Crystal record: Cd3BeN2O (P4/mmm)

Cd3BeN2O was built from Ca3BeN2O (P4/mmm; itself a constructed crystal) by replacing Ca by Cd.

r2SCAN: meta-GGA DFT (our DFT code), gave the structure
PBEsol: plane-wave DFT (VASP), relaxed for itself
SevenNet-0: machine-learned potential, relaxed for itself
MS1: meta-GGA DFT (VASP), relaxed for itself

Computing times, on virtual CPUs of a shared AMD EPYC server
Method | k-points | One run
r2SCAN (our DFT code) | 10×10×5 | 32 s on 1 CPU
r2SCAN (VASP) | 10×10×5 | not given
PBEsol (VASP) | 10×10×5 | not given
SCAN (VASP) | 10×10×5 | not given
MS1 (VASP) | 10×10×5 | not given
HSE06 (our DFT code) | 10×10×5 | 46 s on 6 CPUs
SevenNet-0 | n/a | under 1 s on 1 CPU
One run is the wall time to compute the 7-atom cell from scratch, at fixed geometry with those k-points, plus any analysis of its bands, orbitals and charges, which differs between methods.

A machine-learned potential finds that this structure, once disturbed, distorts and gains at least 8 meV per atom. MS1 is a meta-GGA “made simple”, with one fitted parameter. The density of states is a broadened average over interpolated bands, and can be 20% or more from the value at the Fermi level itself.

Tetragonal, P4/mmm (No. 123), with a = 3.375 Å, c = 8.001 Å
Be 1b (0, 0, 1/2)
N 2g (0, 0, 0.307)
O 1c (1/2, 1/2, 0)
Cd 1a (0, 0, 0), 2h (1/2, 1/2, 0.285)

Formation energy (eV/atom): r2SCAN gives −0.315, PBEsol gives −0.212, SevenNet-0 gives −0.233, MS1 gives −0.134
Volume per atom (Å³): r2SCAN gives 13.02, PBEsol gives 12.92, SevenNet-0 gives 13.12, MS1 gives 13.26
Bulk modulus (GPa): SevenNet-0 gives 118
Density of states at E_F (states/eV per atom): r2SCAN gives 0.08, PBEsol gives 0.10, MS1 gives 0.09
Highest phonon at Γ (cm⁻¹): PBEsol gives 1188, SevenNet-0 gives 1280

It has no band gap in r2SCAN, and the states at the Fermi level are mainly N p. It has none in HSE06 either.

At 0 K, PBEsol finds no imaginary vibration at the zone centre.